Relaxed crystal structures

Tl4MnBr6 (Im-3m), relaxed in r2SCAN+U+rVV10:
{"group": "Im-3m", "cell": {"a": 9.271}, "sites": [["Tl", "8c", 0.25, 0.25, 0.25], ["Mn", "2a", 0, 0, 0], ["Br", "12e", 0.2945, 0, 0]]}

MnTi2Br8 (C2/m), relaxed in r2SCAN+U+rVV10:
{"group": "C2/m", "cell": {"a": 13.083, "b": 7.603, "c": 6.169, "beta": 90.46}, "sites": [["Mn", "2a", 0, 0, 0], ["Ti", "4e", 0.25, 0.25, 0], ["Br", "4i", 0.1718, 0, 0.2523], ["Br", "4i", 0.1704, 0.5, 0.2341], ["Br", "8j", 0.4097, 0.2536, 0.2371]]}

MnTi2Br6 (P-31m), relaxed in r2SCAN+U+rVV10:
{"group": "P-31m", "cell": {"a": 6.736, "c": 6.213}, "sites": [["Mn", "1a", 0, 0, 0], ["Ti", "2c", "1/3", "2/3", 0], ["Br", "6k", 0.3309, 0, 0.2434]]}

MnTcBr6 (R-3), relaxed in r2SCAN+U+rVV10:
{"group": "R-3", "cell": {"a": 6.427, "c": 17.627}, "sites": [["Mn", "3a", 0, 0, 0], ["Tc", "3b", 0, 0, 0.5], ["Br", "18f", 0.3417, 0.3488, 0.0854]]}

MnVBr6 (C2), relaxed in r2SCAN+U+rVV10:
{"group": "C2", "cell": {"a": 6.566, "b": 10.938, "c": 6.205, "beta": 91.61}, "sites": [["Mn", "2a", 0, 0, 0], ["V", "2a", 0, 0.6571, 0], ["Br", "4c", 0.149, 0.8338, 0.2332], ["Br", "4c", 0.1641, 0.5106, 0.2477], ["Br", "4c", 0.1771, 0.1594, 0.2264]]}

MnRuBr5 (Cm), relaxed in r2SCAN:
{"group": "Cm", "cell": {"a": 15.962, "b": 3.762, "c": 9.638, "beta": 136.18}, "sites": [["Ru", "2a", 0, 0, 0], ["Mn", "2a", 0.6013, 0, 0.7682], ["Br", "2a", 0.5948, 0, 0.2479], ["Br", "2a", 0.4076, 0, 0.745], ["Br", "2a", 0.1783, 0, 0.0521], ["Br", "2a", 0.8273, 0, 0.9586], ["Br", "2a", 0.0054, 0, 0.5167]]}

MnRuBr5 (P1), relaxed in r2SCAN+U+rVV10:
{"group": "P1", "cell": {"a": 3.754, "b": 6.581, "c": 8.191, "alpha": 76.33, "beta": 78.1, "gamma": 73.84}, "sites": [["Mn", "1a", 0, 0, 0], ["Ru", "1a", 0.4178, 0.7618, 0.4311], ["Br", "1a", 0.0211, 0.4988, 0.506], ["Br", "1a", 0.2861, 0.8387, 0.7216], ["Br", "1a", 0.4015, 0.274, 0.9305], ["Br", "1a", 0.5899, 0.6915, 0.1325], ["Br", "1a", 0.8233, 0.0355, 0.3466]]}
